Relaxed structures: MgS0.9375Se0.0625/Zn0.9375Mg0.0625S0.75Te0.25 on GaAs(001)

Each layer is strained to the substrate's lattice, and an alloy is one quasirandom cell.

Bulk Zn0.9375Mg0.0625S0.75Te0.25, strained in its (001) plane (1 Mg, 12 S, 4 Te and 15 Zn atoms), relaxed in r2SCAN+rVV10:
32
Lattice="7.9917 0 0 0 7.9917 0 0 0 10.9111" pbc="T T T"
Zn 0.142 3.982 0.513
Zn 3.85 4.011 0.557
Zn 0.021 0.007 0.688
Zn 3.973 7.982 0.725
S 6.019 7.973 1.923
S 1.972 0.028 1.99
S 1.97 3.973 1.989
Te 6.014 3.988 1.976
Zn 1.861 6.02 3.228
Zn 6.154 6.158 3.346
Zn 1.973 1.967 3.351
Mg 5.993 1.771 3.548
S 0.039 6.09 4.728
Te 3.976 6.071 4.729
S 0.096 1.928 4.784
S 3.883 1.891 4.77
Zn 0.02 4.022 5.884
Zn 3.978 3.834 6.002
Zn 0.038 0.011 6.198
Zn 3.962 0.123 6.335
Te 6.022 3.979 7.543
S 1.969 0.03 7.568
S 6.019 0.028 7.552
Te 1.97 4.001 7.572
Zn 1.983 1.847 9.008
Zn 6.013 1.855 9.031
Zn 5.993 6.147 8.993
Zn 2.004 6.18 8.978
S 0.025 1.923 10.272
S 3.972 1.93 10.279
S 0.029 6.064 10.256
S 3.969 6.07 10.265

A superlattice of the two layers (26 Mg, 41 S, 1 Se, 6 Te and 22 Zn atoms), relaxed in r2SCAN:
96
Lattice="7.9917 0 0 0 7.9917 0 0 0 33.4126" pbc="T T T"
Mg 0.02 4.007 0.621
Mg 0.059 7.986 0.67
Mg 3.972 3.845 0.811
Mg 3.941 0.157 0.855
S 6.038 0.026 2.107
S 6.039 3.968 2.104
S 1.949 0.016 2.216
S 1.948 3.98 2.154
Mg 6.03 1.998 3.55
Mg 6 5.991 3.501
Mg 1.965 2.015 3.595
Mg 1.992 5.976 3.562
S 4.009 1.998 4.939
S 4.013 5.986 4.937
S 7.98 1.998 4.993
S 7.976 5.986 4.954
Mg 4.003 3.993 6.36
Mg 7.988 3.996 6.369
Mg 4.001 7.987 6.353
Mg 7.991 7.984 6.362
S 1.997 0.005 7.762
S 5.999 0.006 7.765
S 1.997 3.979 7.764
S 5.998 3.979 7.768
Mg 6.055 5.987 9.144
Mg 1.999 1.991 9.203
Mg 5.998 1.993 9.195
Mg 1.943 5.988 9.152
S 4.005 1.994 10.609
S 7.987 1.994 10.613
Se 4.005 5.983 10.616
S 7.989 5.984 10.619
Mg 7.983 3.985 12.042
Mg 7.971 7.989 12.029
Mg 4.022 0.053 12.079
Mg 4.01 3.929 12.092
S 1.991 0.004 13.409
S 6.006 0.001 13.497
S 1.991 3.979 13.452
S 6.006 3.983 13.495
Mg 2.011 1.969 14.834
Mg 2.002 6.009 14.814
Mg 5.988 1.997 14.919
Mg 5.994 5.984 14.914
S 0.043 1.977 16.234
S 3.957 1.976 16.292
S 0.05 6.007 16.258
S 3.948 6.006 16.272
Zn 0.031 0.019 17.54
Zn 0.148 3.973 17.481
Zn 3.844 4.005 17.54
Zn 3.965 7.971 17.596
S 6.024 7.982 18.8
S 1.967 0.028 18.886
Te 6.019 3.991 18.937
S 1.966 3.97 18.959
Zn 1.858 6.03 20.163
Zn 1.972 1.956 20.282
Zn 6.154 6.187 20.265
Mg 5.991 1.754 20.467
S 0.088 1.923 21.713
S 3.889 1.894 21.701
S 0.033 6.099 21.661
Te 3.979 6.085 21.658
Zn 0.016 4.023 22.823
Zn 3.979 3.843 22.936
Zn 0.037 0.016 23.137
Zn 3.963 0.13 23.273
S 1.969 0.034 24.506
S 6.018 0.031 24.492
Te 1.97 4.005 24.511
Te 6.019 3.986 24.488
Zn 2.001 6.187 25.923
Zn 5.99 6.156 25.944
Zn 1.981 1.849 25.952
Zn 6.011 1.856 25.971
S 0.022 1.914 27.222
S 3.97 1.924 27.229
S 0.028 6.08 27.211
S 3.965 6.089 27.218
Zn 0.138 3.983 28.355
Zn 3.85 4.017 28.402
Zn 0.018 0.011 28.582
Zn 3.972 7.99 28.614
S 1.969 3.971 29.823
Te 6.012 3.999 29.813
S 6.015 7.978 29.843
S 1.972 0.03 29.9
Zn 1.868 5.981 31.101
Zn 1.974 2.007 31.231
Zn 6.148 6.132 31.24
Mg 5.977 1.82 31.424
S 0.048 6.021 32.605
Te 3.966 6.019 32.63
S 0.087 1.98 32.664
S 3.879 1.983 32.672
